Relaxed crystal structures

Ca3MgSi2 (Pmc21), relaxed in r2SCAN+rVV10:
{"group": "Pmc2_1", "cell": {"a": 4.584, "b": 8.671, "c": 7.525}, "sites": [["Ca", "2a", 0, 0.915, 0.02], ["Ca", "2b", 0.5, 0.5592, 0.985], ["Ca", "2b", 0.5, 0.1779, 0.8573], ["Mg", "2a", 0, 0.3187, 0.1501], ["Si", "2a", 0, 0.6268, 0.2761], ["Si", "2b", 0.5, 0.8459, 0.7506]]}

Ca3MgSi2 (P21/m), relaxed in r2SCAN+rVV10:
{"group": "P2_1/m", "cell": {"a": 7.561, "b": 4.556, "c": 8.705, "beta": 87.98}, "sites": [["Ca", "2e", 0.005, 0.25, 0.1986], ["Ca", "2e", 0.5297, 0.25, 0.3319], ["Mg", "2e", 0.14, 0.25, 0.5628], ["Ca", "2e", 0.6619, 0.25, 0.9278], ["Si", "2e", 0.2607, 0.25, 0.8699], ["Si", "2e", 0.7719, 0.25, 0.5973]]}

Ca3MgSi2 (P21/m), relaxed in LAK:
{"group": "P2_1/m", "cell": {"a": 7.57, "b": 4.561, "c": 8.691, "beta": 87.84}, "sites": [["Ca", "2e", 0.0041, 0.25, 0.2005], ["Ca", "2e", 0.5304, 0.25, 0.3319], ["Mg", "2e", 0.139, 0.25, 0.5629], ["Ca", "2e", 0.6619, 0.25, 0.9277], ["Si", "2e", 0.2607, 0.25, 0.8697], ["Si", "2e", 0.7729, 0.25, 0.5963]]}

SrCa2MgSi2 (Pmc21), relaxed in r2SCAN+rVV10:
{"group": "Pmc2_1", "cell": {"a": 4.658, "b": 8.719, "c": 7.721}, "sites": [["Sr", "2a", 0, 0.9193, 0.02], ["Ca", "2b", 0.5, 0.5593, 0.9819], ["Ca", "2b", 0.5, 0.1825, 0.8591], ["Mg", "2a", 0, 0.3232, 0.1484], ["Si", "2a", 0, 0.6249, 0.2809], ["Si", "2b", 0.5, 0.8424, 0.7426]]}

Ca3MgSi2 (Pmn21), relaxed in r2SCAN+rVV10:
{"group": "Pmn2_1", "cell": {"a": 4.604, "b": 7.534, "c": 8.659}, "sites": [["Ca", "2a", 0, 0.7772, 0.18], ["Ca", "2a", 0, 0.2668, 0.3189], ["Mg", "2a", 0, 0.8904, 0.5637], ["Ca", "2a", 0, 0.4014, 0.9293], ["Si", "2a", 0, 0.0058, 0.8903], ["Si", "2a", 0, 0.5188, 0.6106]]}
